Relaxed structures: Cccm SrGa2Te4(010) on R-3m GaGeTe(0001)

1 cell of SrGa2Te4(010) on 6 of GaGeTe(0001), with [100] along [10-10]; the film is strained by +4.4% and +3.8% in the plane and −2.2% along its normal. The learned potential PET-MAD placed the film on the substrate, for up to three pairs of terminations. DFT then relaxed up to 6 Å on each side of the interface, with the rest of the substrate held and the rest of the film rigid, and the same atoms of each slab alone.

The interface (40 Ga, 24 Ge, 8 Sr and 56 Te atoms), relaxed in r2SCAN+rVV10:
128
Lattice="0 7.0215 0 -12.1616 0 0 0 0 57.6" pbc="T T F"
Te -12.154 0.002 6.722
Te -8.1 0.002 6.722
Te -4.046 0.002 6.722
Te -10.127 3.513 6.722
Te -6.073 3.513 6.722
Te -2.019 3.513 6.722
Ga -10.128 1.173 7.979
Ga -6.074 1.173 7.979
Ga -2.021 1.173 7.979
Ga -12.155 4.684 7.979
Ga -8.101 4.684 7.979
Ga -4.047 4.684 7.979
Ge -10.134 1.17 10.402
Ge -6.08 1.17 10.402
Ge -2.026 1.17 10.402
Ge -8.107 4.681 10.402
Ge -4.053 4.681 10.402
Ge 0.001 4.681 10.402
Ge -8.108 2.341 11.214
Ge -4.054 2.341 11.214
Ge 0 2.341 11.214
Ge -10.135 5.851 11.214
Ge -6.081 5.851 11.214
Ge -2.027 5.851 11.214
Ga -8.108 2.341 13.638
Ga -4.054 2.341 13.638
Ga 0 2.341 13.638
Ga -10.135 5.851 13.638
Ga -6.081 5.851 13.638
Ga -2.027 5.851 13.638
Te -8.108 0 14.898
Te -4.054 0 14.898
Te 0 0 14.898
Te -10.135 3.511 14.898
Te -6.081 3.511 14.898
Te -2.027 3.511 14.898
Te -8.108 2.341 18.464
Te -4.054 2.341 18.464
Te 0 2.341 18.464
Te -10.135 5.851 18.464
Te -6.081 5.851 18.464
Te -2.027 5.851 18.464
Ga -8.108 0 19.724
Ga -4.054 0 19.724
Ga 0 0 19.724
Ga -10.135 3.511 19.724
Ga -6.081 3.511 19.724
Ga -2.027 3.511 19.724
Ge -8.108 0 22.148
Ge -4.054 0 22.148
Ge 0 0 22.148
Ge -10.135 3.511 22.148
Ge -6.081 3.511 22.148
Ge -2.027 3.511 22.148
Ge -6.083 1.172 22.93
Ge -8.101 4.665 22.897
Ge -0.005 4.678 22.948
Ge -10.136 1.166 22.953
Ge -2.023 1.161 22.962
Ge -4.055 4.676 22.972
Ga -6.065 1.225 25.348
Ga -8.097 4.659 25.297
Ga -2.031 1.137 25.399
Ga -10.157 1.222 25.388
Ga -3.993 4.649 25.421
Ga -0.09 4.628 25.376
Te -10.13 5.813 26.508
Te -6.102 5.885 26.549
Te -4.048 2.306 26.677
Te -0.019 2.334 26.689
Te -8.103 2.355 26.651
Te -2.023 5.846 26.731
Sr -8.231 5.708 29.445
Te -11.232 0.264 29.782
Te -5.254 4.155 29.786
Te -3.155 0.559 31.595
Ga -11.369 2.119 31.642
Ga -5.123 2.299 31.644
Te -1.174 3.86 31.595
Te -7.151 0.556 31.812
Te -9.34 3.86 31.812
Ga -11.39 5.617 31.868
Ga -5.099 5.823 31.874
Te -11.315 0.488 33.729
Te -5.172 3.929 33.732
Sr -8.245 2.207 34.596
Sr -2.164 2.21 34.594
Te -5.221 0.581 35.474
Te -11.275 3.838 35.474
Ga -11.289 5.734 37.325
Ga -5.198 5.702 37.325
Te -1.159 0.464 37.45
Te -7.238 3.975 37.448
Te -9.253 0.448 37.452
Te -3.171 3.955 37.453
Ga -11.283 2.193 37.575
Ga -5.209 2.222 37.576
Te -5.194 0.327 39.426
Te -11.3 4.095 39.425
Sr -8.245 5.718 40.307
Sr -2.164 5.721 40.305
Te -11.275 0.328 41.185
Te -5.221 4.092 41.185
Ga -11.289 2.224 43.036
Ga -5.198 2.191 43.036
Te -3.171 0.445 43.163
Te -7.238 0.464 43.159
Te -9.253 3.959 43.163
Te -1.159 3.974 43.161
Ga -11.283 5.704 43.286
Ga -5.209 5.733 43.287
Te -11.3 0.584 45.136
Te -5.194 3.838 45.137
Sr -8.245 2.207 46.018
Sr -2.164 2.21 46.016
Te -5.245 0.422 46.892
Te -11.242 3.999 46.897
Te -1.049 0.659 48.764
Te -3.272 3.757 48.774
Ga -5.328 5.55 48.759
Ga -11.155 5.887 48.763
Te -9.227 0.637 48.996
Ga -5.305 2.017 49
Ga -11.183 2.401 49.004
Te -7.261 3.785 48.982
Te -5.148 0.158 50.889
Te -11.353 4.266 50.892
Sr -2.17 5.729 50.922

The strained slab of Cccm SrGa2Te4(010) alone (16 Ga, 8 Sr and 32 Te atoms), relaxed in r2SCAN+rVV10:
56
Lattice="0 7.0215 0 -12.1616 0 0 0 0 34.56" pbc="T T F"
Sr -8.245 5.723 6.593
Te -11.229 0.17 6.683
Te -5.261 4.251 6.683
Te -3.157 0.631 8.57
Ga -11.372 2.027 8.569
Ga -5.113 2.391 8.566
Te -1.163 3.79 8.575
Te -7.126 0.628 8.805
Te -9.361 3.792 8.805
Ga -11.405 5.57 8.808
Ga -5.078 5.874 8.805
Te -11.325 0.432 10.676
Te -5.16 3.989 10.67
Sr -8.245 2.207 11.569
Sr -2.164 2.21 11.567
Te -5.221 0.581 12.447
Te -11.275 3.839 12.447
Ga -11.289 5.735 14.298
Ga -5.198 5.702 14.299
Te -9.253 0.448 14.425
Te -1.159 0.464 14.423
Te -7.238 3.975 14.421
Te -3.171 3.956 14.426
Ga -11.283 2.194 14.549
Ga -5.209 2.223 14.549
Te -5.194 0.327 16.4
Te -11.3 4.095 16.398
Sr -8.245 5.718 17.28
Sr -2.164 5.721 17.278
Te -11.275 0.328 18.158
Te -5.221 4.092 18.158
Ga -11.289 2.224 20.009
Ga -5.198 2.191 20.009
Te -3.171 0.445 20.137
Te -7.238 0.465 20.132
Te -9.253 3.959 20.136
Te -1.159 3.975 20.134
Ga -11.283 5.704 20.26
Ga -5.209 5.733 20.26
Te -11.3 0.585 22.109
Te -5.194 3.838 22.111
Sr -8.245 2.207 22.991
Sr -2.164 2.21 22.989
Te -5.245 0.422 23.866
Te -11.242 3.999 23.871
Te -1.049 0.659 25.737
Te -3.272 3.758 25.747
Ga -5.328 5.55 25.733
Ga -11.155 5.887 25.737
Te -9.227 0.638 25.97
Ga -5.305 2.018 25.973
Ga -11.183 2.402 25.977
Te -7.261 3.785 25.955
Te -5.148 0.158 27.863
Te -11.353 4.267 27.865
Sr -2.17 5.73 27.896
